Relaxed surfaces of Ga2GeSe (I-42d)

Miller indices refer to the conventional cell with roughly a = 5.8 Å, c = 11.7 Å. A slab's termination, or an adsorbate's site, needn't be the most stable one. Unless it was free, the lattice is the bulk crystal's, which may come from another functional.

A (110) slab (8 Ga, 4 Ge and 4 Se atoms), relaxed in r2SCAN+rVV10:
16
Lattice="7.0356 0 0 -2.4119 6.6093 0 0 0 20.1594" pbc="T T F"
Ge -1.12 3.139 6.581
Se 3.428 0.095 6.98
Ga 3.75 2.523 7.53
Ga -1.035 5.415 7.504
Ga -0.066 2.627 8.78
Se 6.932 0.064 9.087
Ge 2.201 3.429 9.114
Ga 2.098 5.842 9.072
Ge 3.407 0.124 11.045
Ga 3.304 2.537 11.088
Se 5.726 3.368 11.072
Ga -1.272 5.932 11.38
Ga 2.544 5.828 12.629
Ga 0.17 2.11 12.655
Se 2.222 3.399 13.179
Ge -2.326 6.444 13.579

A (110) slab with CO added as an adsorbate (1 C, 8 Ga, 4 Ge, 1 O and 4 Se atoms), relaxed in r2SCAN+rVV10 with the first 8 atoms held:
18
Lattice="7.0356 0 0 -2.4119 6.6093 0 0 0 20.1594" pbc="T T F"
Ge -1.12 3.139 5.331
Se 3.428 0.095 5.73
Ga 3.75 2.523 6.28
Ga -1.035 5.415 6.254
Ga -0.066 2.627 7.53
Se 6.932 0.064 7.837
Ga 2.098 5.842 7.822
Ge 2.201 3.429 7.864
Ge 3.399 0.11 9.806
Ga 3.295 2.523 9.833
Se 5.729 3.357 9.786
Ga -1.293 5.918 10.11
Ga 2.556 5.844 11.393
Ga 0.113 2.221 11.505
Se 2.264 3.408 11.941
Ge -2.311 6.474 12.306
C -0.833 3.208 13.294
O -1.181 3.289 14.363

A (110) slab with CO added as an adsorbate (1 C, 8 Ga, 4 Ge, 1 O and 4 Se atoms), relaxed in r2SCAN+rVV10 with the first 8 atoms held:
18
Lattice="7.0356 0 0 -2.4119 6.6093 0 0 0 20.1594" pbc="T T F"
Ge -1.12 3.139 5.331
Se 3.428 0.095 5.73
Ga 3.75 2.523 6.28
Ga -1.035 5.415 6.254
Ga -0.066 2.627 7.53
Se 6.932 0.064 7.837
Ga 2.098 5.842 7.822
Ge 2.201 3.429 7.864
Ge 3.425 0.124 9.779
Ga 3.307 2.534 9.834
Se 5.72 3.391 9.822
Ga -1.267 5.975 10.112
Ga 0.125 2.103 11.4
Ga 2.415 5.812 11.508
Se 2.202 3.347 11.936
Ge -2.351 6.445 12.305
C 1.378 6.357 13.341
O 3.524 0.233 14.326
